Relaxed structures from a DFT study of CH4 adsorbed on Al/Ni-terminated NiAl(110) precovered with 8.5 CH3 per nm²

They can include metastable forms and reference structures, such as a clean host or a free molecule. Learned potentials proposed many of the starting structures, and made any amorphous part.

A slab (Al32C9H28Ni32), relaxed in rev-vdW-DF2 with the first 32 atoms held:
101
Lattice="9.9787 0 0 -3.3262 9.408 0 0 0 25" pbc="T T F"
Ni 0 0 6
Al 2.495 0 6
Ni 4.989 0 6
Al 7.484 0 6
Al -0.832 2.352 6
Ni 1.663 2.352 6
Al 4.158 2.352 6
Ni 6.652 2.352 6
Ni -1.663 4.704 6
Al 0.832 4.704 6
Ni 3.326 4.704 6
Al 5.821 4.704 6
Al -2.495 7.056 6
Ni 0 7.056 6
Al 2.495 7.056 6
Ni 4.989 7.056 6
Al 0.832 1.176 8.037
Ni 3.326 1.176 8.037
Al 5.821 1.176 8.037
Ni 8.316 1.176 8.037
Ni 0 3.528 8.037
Al 2.495 3.528 8.037
Ni 4.989 3.528 8.037
Al 7.484 3.528 8.037
Al -0.832 5.88 8.037
Ni 1.663 5.88 8.037
Al 4.158 5.88 8.037
Ni 6.653 5.88 8.037
Ni -1.663 8.232 8.037
Al 0.832 8.232 8.037
Ni 3.326 8.232 8.037
Al 5.821 8.232 8.037
Al -0.817 2.342 9.964
Al 5.836 4.694 9.964
Al 2.509 7.046 9.963
Al -0.817 9.398 9.963
Ni 5.024 0.013 10.096
Al 4.173 2.342 10.105
Ni 6.653 2.316 10.097
Ni 1.697 2.364 10.097
Ni -1.629 4.715 10.097
Al 0.847 4.693 10.106
Ni 3.327 4.668 10.096
Al -2.48 7.045 10.106
Ni 0 7.019 10.095
Ni 5.023 7.068 10.096
Al 4.173 9.398 10.106
Ni 6.653 9.372 10.097
Ni 3.236 1.107 11.94
Ni 8.351 1.285 11.942
Ni -0.091 3.458 11.942
Ni 5.025 3.637 11.941
Ni 6.562 5.81 11.941
Ni 1.698 5.989 11.94
Ni 3.235 8.163 11.941
Ni -1.628 8.341 11.94
Al 0.801 1.198 12.009
Al 7.454 3.55 12.01
Al 4.127 5.902 12.009
Al 0.801 8.253 12.006
Al 5.827 1.171 12.31
Al 2.501 3.525 12.307
Al -0.825 5.876 12.31
Al 5.826 8.227 12.306
C -0.34 9.06 13.649
C -0.338 2.004 13.658
C 6.312 4.357 13.657
C 2.985 6.711 13.655
H 3.051 0.701 14.005
H 8.675 1.595 14.018
H -0.274 3.052 14.017
H 5.345 3.948 14.015
H 6.375 5.404 14.015
H 2.019 6.302 14.013
H 3.048 7.759 14.012
H -1.306 8.655 14.013
H 0.434 1.458 14.238
H 7.082 3.811 14.239
H 3.757 6.168 14.238
H 0.431 8.517 14.234
C 5.807 1.183 14.362
C 2.488 3.539 14.356
C -0.842 5.891 14.361
C 5.812 8.238 14.356
H 5.712 0.167 14.777
H 6.734 1.607 14.779
H 4.967 1.779 14.752
H 2.409 2.523 14.771
H 3.41 3.977 14.77
H 1.641 4.123 14.75
H -0.937 4.876 14.778
H 0.085 6.317 14.777
H -1.682 6.488 14.752
H 5.721 7.222 14.772
H 6.739 8.665 14.766
H 4.973 8.832 14.751
H 2.696 0.416 16.66
H 1.184 1.375 16.748
H -2.182 9.017 17.052
C 1.734 0.526 17.175
H 1.911 0.709 18.241

A slab (Al32C9H28Ni32), relaxed in rev-vdW-DF2 with the first 32 atoms held:
101
Lattice="9.9787 0 0 -3.3262 9.408 0 0 0 25" pbc="T T F"
Ni 0 0 6
Al 2.495 0 6
Ni 4.989 0 6
Al 7.484 0 6
Al -0.832 2.352 6
Ni 1.663 2.352 6
Al 4.158 2.352 6
Ni 6.652 2.352 6
Ni -1.663 4.704 6
Al 0.832 4.704 6
Ni 3.326 4.704 6
Al 5.821 4.704 6
Al -2.495 7.056 6
Ni 0 7.056 6
Al 2.495 7.056 6
Ni 4.989 7.056 6
Al 0.832 1.176 8.037
Ni 3.326 1.176 8.037
Al 5.821 1.176 8.037
Ni 8.316 1.176 8.037
Ni 0 3.528 8.037
Al 2.495 3.528 8.037
Ni 4.989 3.528 8.037
Al 7.484 3.528 8.037
Al -0.832 5.88 8.037
Ni 1.663 5.88 8.037
Al 4.158 5.88 8.037
Ni 6.653 5.88 8.037
Ni -1.663 8.232 8.037
Al 0.832 8.232 8.037
Ni 3.326 8.232 8.037
Al 5.821 8.232 8.037
Al 4.173 2.341 9.964
Al 0.846 4.694 9.963
Al -2.48 7.045 9.964
Al 4.173 9.397 9.964
Ni 0.034 0.011 10.097
Al -0.817 2.341 10.105
Ni 1.663 2.314 10.095
Ni 6.687 2.363 10.097
Ni 3.362 4.717 10.095
Al 5.837 4.693 10.106
Ni 8.316 4.667 10.097
Al 2.51 7.046 10.106
Ni 4.99 7.02 10.097
Ni 0.035 7.068 10.097
Al -0.816 9.397 10.106
Ni 1.664 9.372 10.097
Ni 8.225 1.106 11.941
Ni 3.362 1.284 11.941
Ni 4.899 3.459 11.941
Ni 0.035 3.637 11.939
Ni 1.572 5.811 11.939
Ni 6.688 5.989 11.942
Ni -1.754 8.162 11.942
Ni 3.362 8.341 11.942
Al 5.79 1.198 12.01
Al 2.465 3.549 12.004
Al -0.862 5.902 12.009
Al 5.791 8.253 12.01
Al 0.839 1.172 12.31
Al 7.491 3.523 12.309
Al 4.164 5.875 12.31
Al 0.839 8.227 12.309
C 1.322 4.357 13.642
C 4.648 2.006 13.656
C -2.002 6.707 13.658
C 4.65 9.06 13.657
H 8.039 0.7 14.015
H 3.68 1.597 14.013
H 4.71 3.054 14.013
H 0.356 3.949 14.004
H 1.384 5.404 14.004
H 7.01 6.298 14.017
H -1.938 7.755 14.017
H 3.683 8.652 14.015
H 5.418 1.461 14.24
H 2.092 3.813 14.229
H -1.23 6.161 14.239
H 5.42 8.516 14.24
C 0.82 1.19 14.361
C 7.475 3.534 14.36
C 4.141 5.886 14.362
C 0.823 8.239 14.36
H -0.025 1.78 14.749
H 3.302 6.486 14.749
H 0.733 0.175 14.78
H 1.744 1.624 14.777
H 7.38 2.518 14.775
H 8.403 3.957 14.775
H 6.636 4.13 14.752
H 4.04 4.871 14.777
H 5.069 6.308 14.78
H 0.732 7.223 14.775
H 1.749 8.667 14.775
H -0.018 8.831 14.752
H -0.23 5.455 16.677
H 0.508 3.827 16.817
H 1.549 5.287 16.818
C 0.582 4.875 17.134
H 0.498 4.933 18.225

A slab (Al32C9H28Ni32), relaxed in rev-vdW-DF2 with the first 32 atoms held:
101
Lattice="9.9787 0 0 -3.3262 9.408 0 0 0 25" pbc="T T F"
Ni 0 0 6
Al 2.495 0 6
Ni 4.989 0 6
Al 7.484 0 6
Al -0.832 2.352 6
Ni 1.663 2.352 6
Al 4.158 2.352 6
Ni 6.652 2.352 6
Ni -1.663 4.704 6
Al 0.832 4.704 6
Ni 3.326 4.704 6
Al 5.821 4.704 6
Al -2.495 7.056 6
Ni 0 7.056 6
Al 2.495 7.056 6
Ni 4.989 7.056 6
Al 0.832 1.176 8.037
Ni 3.326 1.176 8.037
Al 5.821 1.176 8.037
Ni 8.316 1.176 8.037
Ni 0 3.528 8.037
Al 2.495 3.528 8.037
Ni 4.989 3.528 8.037
Al 7.484 3.528 8.037
Al -0.832 5.88 8.037
Ni 1.663 5.88 8.037
Al 4.158 5.88 8.037
Ni 6.653 5.88 8.037
Ni -1.663 8.232 8.037
Al 0.832 8.232 8.037
Ni 3.326 8.232 8.037
Al 5.821 8.232 8.037
Al -0.817 2.342 9.963
Al 5.836 4.694 9.964
Al 2.509 7.046 9.964
Al -0.817 9.398 9.963
Ni 5.023 0.011 10.097
Al 4.173 2.341 10.106
Ni 6.653 2.316 10.097
Ni 1.698 2.365 10.095
Ni -1.629 4.716 10.097
Al 0.847 4.694 10.106
Ni 3.327 4.668 10.097
Al -2.48 7.045 10.106
Ni 0.001 7.02 10.097
Ni 5.024 7.067 10.097
Al 4.173 9.397 10.106
Ni 6.652 9.371 10.095
Ni 3.236 1.107 11.941
Ni 8.35 1.285 11.939
Ni -0.091 3.459 11.939
Ni 5.025 3.637 11.942
Ni 6.562 5.811 11.942
Ni 1.699 5.989 11.941
Ni 3.236 8.162 11.942
Ni -1.628 8.34 11.941
Al 0.802 1.197 12.005
Al 7.453 3.55 12.009
Al 4.127 5.902 12.01
Al 0.801 8.254 12.01
Al 5.827 1.171 12.309
Al 2.501 3.523 12.31
Al -0.825 5.876 12.309
Al 5.828 8.228 12.31
C -0.341 2.005 13.642
C 6.314 4.356 13.658
C 2.986 6.708 13.657
C -0.342 9.062 13.656
H 3.047 0.702 14.013
H 8.671 1.597 14.004
H -0.279 3.052 14.004
H 5.348 3.946 14.017
H 6.378 5.403 14.017
H 2.019 6.3 14.015
H 3.049 7.756 14.015
H -1.309 8.653 14.013
H 0.428 1.461 14.229
H 7.086 3.81 14.239
H 3.757 6.164 14.24
H 0.428 8.518 14.24
C 5.811 1.182 14.359
C 2.477 3.534 14.362
C -0.84 5.887 14.359
C 5.809 8.246 14.362
H 1.639 4.134 14.75
H 4.964 8.837 14.749
H 5.717 0.166 14.775
H 6.738 1.607 14.774
H 4.971 1.777 14.752
H 2.376 2.519 14.776
H 3.405 3.955 14.78
H -0.928 4.872 14.774
H 0.085 6.318 14.774
H -1.682 6.479 14.752
H 5.721 7.231 14.78
H 6.732 8.68 14.777
H 8.085 3.164 16.67
H 8.751 1.506 16.815
H -0.125 2.92 16.82
C 8.869 2.55 17.131
H 8.782 2.614 18.222

A slab (Al32C9H28Ni32), relaxed in rev-vdW-DF2 with the first 32 atoms held:
101
Lattice="9.9787 0 0 -3.3262 9.408 0 0 0 25" pbc="T T F"
Ni 0 0 6
Al 2.495 0 6
Ni 4.989 0 6
Al 7.484 0 6
Al -0.832 2.352 6
Ni 1.663 2.352 6
Al 4.158 2.352 6
Ni 6.652 2.352 6
Ni -1.663 4.704 6
Al 0.832 4.704 6
Ni 3.326 4.704 6
Al 5.821 4.704 6
Al -2.495 7.056 6
Ni 0 7.056 6
Al 2.495 7.056 6
Ni 4.989 7.056 6
Al 0.832 1.176 8.037
Ni 3.326 1.176 8.037
Al 5.821 1.176 8.037
Ni 8.316 1.176 8.037
Ni 0 3.528 8.037
Al 2.495 3.528 8.037
Ni 4.989 3.528 8.037
Al 7.484 3.528 8.037
Al -0.832 5.88 8.037
Ni 1.663 5.88 8.037
Al 4.158 5.88 8.037
Ni 6.653 5.88 8.037
Ni -1.663 8.232 8.037
Al 0.832 8.232 8.037
Ni 3.326 8.232 8.037
Al 5.821 8.232 8.037
Al -0.817 2.341 9.964
Al 5.836 4.694 9.964
Al 2.509 7.046 9.963
Al -0.817 9.398 9.964
Ni 5.024 0.012 10.096
Al 4.173 2.341 10.106
Ni 6.653 2.316 10.097
Ni 1.697 2.363 10.097
Ni -1.629 4.715 10.097
Al 0.847 4.693 10.106
Ni 3.327 4.668 10.096
Al -2.48 7.045 10.106
Ni 0 7.019 10.096
Ni 5.024 7.068 10.096
Al 4.173 9.398 10.106
Ni 6.653 9.372 10.097
Ni 3.236 1.107 11.941
Ni 8.351 1.285 11.942
Ni -0.091 3.458 11.942
Ni 5.026 3.637 11.941
Ni 6.562 5.809 11.941
Ni 1.698 5.99 11.94
Ni 3.234 8.162 11.94
Ni -1.628 8.341 11.941
Al 0.801 1.198 12.011
Al 7.454 3.549 12.01
Al 4.127 5.902 12.008
Al 0.801 8.254 12.008
Al 5.828 1.171 12.31
Al 2.502 3.525 12.305
Al -0.825 5.875 12.31
Al 5.826 8.227 12.305
C -0.338 2.003 13.658
C 6.312 4.356 13.657
C 2.985 6.71 13.654
C -0.339 9.06 13.654
H 3.05 0.7 14.012
H 8.674 1.595 14.017
H -0.275 3.051 14.016
H 5.345 3.947 14.015
H 6.376 5.404 14.015
H 2.019 6.301 14.013
H 3.048 7.758 14.013
H -1.306 8.652 14.013
H 0.432 1.459 14.241
H 7.083 3.811 14.239
H 3.756 6.165 14.236
H 0.431 8.515 14.237
C 5.81 1.182 14.361
C 2.49 3.539 14.354
C -0.841 5.889 14.361
C 5.81 8.235 14.354
H 1.641 4.12 14.748
H 4.977 8.838 14.749
H 5.716 0.166 14.776
H 6.736 1.608 14.777
H 4.969 1.777 14.753
H 2.414 2.521 14.767
H 3.41 3.979 14.769
H -0.936 4.873 14.777
H 0.086 6.314 14.776
H -1.681 6.484 14.753
H 5.708 7.22 14.769
H 6.742 8.651 14.765
H 2.179 0.28 16.639
H 1.282 1.812 16.893
H 0.435 0.239 17.049
C 1.381 0.768 17.215
H 1.635 0.738 18.28

A slab (Al32C9H28Ni32), relaxed in rev-vdW-DF2 with the first 32 atoms held:
101
Lattice="9.9787 0 0 -3.3262 9.408 0 0 0 25" pbc="T T F"
Ni 0 0 6
Al 2.495 0 6
Ni 4.989 0 6
Al 7.484 0 6
Al -0.832 2.352 6
Ni 1.663 2.352 6
Al 4.158 2.352 6
Ni 6.652 2.352 6
Ni -1.663 4.704 6
Al 0.832 4.704 6
Ni 3.326 4.704 6
Al 5.821 4.704 6
Al -2.495 7.056 6
Ni 0 7.056 6
Al 2.495 7.056 6
Ni 4.989 7.056 6
Al 0.832 1.176 8.037
Ni 3.326 1.176 8.037
Al 5.821 1.176 8.037
Ni 8.316 1.176 8.037
Ni 0 3.528 8.037
Al 2.495 3.528 8.037
Ni 4.989 3.528 8.037
Al 7.484 3.528 8.037
Al -0.832 5.88 8.037
Ni 1.663 5.88 8.037
Al 4.158 5.88 8.037
Ni 6.653 5.88 8.037
Ni -1.663 8.232 8.037
Al 0.832 8.232 8.037
Ni 3.326 8.232 8.037
Al 5.821 8.232 8.037
Al 4.173 2.342 9.964
Al 0.846 4.694 9.964
Al -2.48 7.046 9.963
Al 4.172 9.398 9.964
Ni 0.034 0.012 10.097
Al -0.816 2.341 10.106
Ni 1.664 2.316 10.097
Ni 6.687 2.363 10.097
Ni 3.36 4.716 10.097
Al 5.836 4.693 10.106
Ni 8.315 4.667 10.095
Al 2.51 7.045 10.106
Ni 4.99 7.02 10.097
Ni 0.035 7.069 10.095
Al -0.816 9.398 10.106
Ni 1.664 9.372 10.097
Ni 8.225 1.107 11.942
Ni 3.362 1.285 11.942
Ni 4.899 3.458 11.942
Ni 0.035 3.636 11.941
Ni 1.573 5.811 11.941
Ni 6.687 5.989 11.939
Ni -1.755 8.163 11.939
Ni 3.361 8.341 11.942
Al 5.79 1.198 12.01
Al 2.463 3.55 12.01
Al -0.861 5.901 12.005
Al 5.79 8.254 12.009
Al 0.838 1.172 12.309
Al 7.491 3.524 12.31
Al 4.164 5.875 12.309
Al 0.838 8.227 12.31
C -2.004 6.709 13.643
C 4.649 2.005 13.657
C 1.321 4.358 13.656
C 4.65 9.06 13.658
H 8.04 0.699 14.017
H 3.682 1.596 14.015
H 4.712 3.053 14.015
H 0.354 3.949 14.013
H 1.384 5.406 14.013
H 7.008 6.301 14.005
H -1.942 7.756 14.005
H 3.684 8.65 14.017
H 5.42 1.46 14.24
H 2.091 3.813 14.24
H -1.235 6.165 14.229
H 5.422 8.514 14.239
C 0.823 1.183 14.359
C 7.472 3.542 14.362
C 4.148 5.886 14.359
C 0.814 8.239 14.362
H 6.627 4.133 14.75
H -0.025 8.839 14.75
H 0.733 0.167 14.774
H 1.748 1.611 14.775
H -0.019 1.775 14.752
H 7.384 2.527 14.78
H 8.396 3.975 14.777
H 4.052 4.87 14.775
H 5.075 6.309 14.774
H 3.309 6.482 14.752
H 0.713 7.223 14.777
H 1.742 8.659 14.78
H 6.405 7.815 16.679
H 7.152 6.192 16.817
H -1.793 7.657 16.815
C 7.222 7.24 17.133
H 7.14 7.299 18.225

A slab (Al32C8H24Ni32), relaxed in rev-vdW-DF2 with the first 32 atoms held:
96
Lattice="9.9787 0 0 -3.3262 9.408 0 0 0 25" pbc="T T F"
Ni 0 0 6
Al 2.495 0 6
Ni 4.989 0 6
Al 7.484 0 6
Al -0.832 2.352 6
Ni 1.663 2.352 6
Al 4.158 2.352 6
Ni 6.652 2.352 6
Ni -1.663 4.704 6
Al 0.832 4.704 6
Ni 3.326 4.704 6
Al 5.821 4.704 6
Al -2.495 7.056 6
Ni 0 7.056 6
Al 2.495 7.056 6
Ni 4.989 7.056 6
Al 0.832 1.176 8.037
Ni 3.326 1.176 8.037
Al 5.821 1.176 8.037
Ni 8.316 1.176 8.037
Ni 0 3.528 8.037
Al 2.495 3.528 8.037
Ni 4.989 3.528 8.037
Al 7.484 3.528 8.037
Al -0.832 5.88 8.037
Ni 1.663 5.88 8.037
Al 4.158 5.88 8.037
Ni 6.653 5.88 8.037
Ni -1.663 8.232 8.037
Al 0.832 8.232 8.037
Ni 3.326 8.232 8.037
Al 5.821 8.232 8.037
Al 4.172 2.342 9.964
Al 0.846 4.694 9.964
Al -2.48 7.046 9.964
Al 4.172 9.398 9.964
Ni 0.034 0.012 10.097
Al -0.817 2.342 10.106
Ni 1.663 2.316 10.097
Ni 6.687 2.364 10.097
Ni 3.36 4.716 10.097
Al 5.836 4.693 10.106
Ni 8.316 4.668 10.097
Al 2.51 7.045 10.106
Ni 4.989 7.02 10.097
Ni 0.034 7.068 10.097
Al -0.817 9.398 10.106
Ni 1.663 9.372 10.097
Ni 8.224 1.107 11.941
Ni 3.361 1.285 11.942
Ni 4.898 3.459 11.942
Ni 0.035 3.637 11.943
Ni 1.572 5.81 11.943
Ni 6.687 5.989 11.942
Ni -1.754 8.162 11.942
Ni 3.361 8.341 11.942
Al 5.79 1.198 12.009
Al 2.464 3.55 12.01
Al -0.863 5.902 12.01
Al 5.79 8.254 12.01
Al 0.838 1.171 12.31
Al 7.491 3.523 12.31
Al 4.164 5.875 12.31
Al 0.838 8.227 12.31
C 4.649 2.005 13.657
C 1.322 4.357 13.658
C -2.003 6.708 13.657
C 4.647 9.062 13.657
H 8.037 0.702 14.014
H 3.682 1.596 14.015
H 4.712 3.053 14.015
H 0.355 3.948 14.016
H 1.385 5.405 14.016
H 7.009 6.299 14.015
H -1.94 7.756 14.015
H 3.68 8.653 14.014
H 5.42 1.46 14.24
H 2.092 3.812 14.242
H -1.232 6.163 14.239
H 5.418 8.517 14.24
C 0.821 1.182 14.361
C 7.475 3.535 14.361
C 4.148 5.888 14.361
C 0.822 8.238 14.361
H 0.727 0.167 14.776
H 1.747 1.608 14.777
H -0.019 1.778 14.753
H 7.383 2.519 14.776
H 8.402 3.961 14.776
H 6.634 4.128 14.753
H 4.056 4.873 14.777
H 5.074 6.316 14.776
H 3.306 6.481 14.753
H 0.728 7.222 14.776
H 1.749 8.663 14.777
H -0.017 8.833 14.753
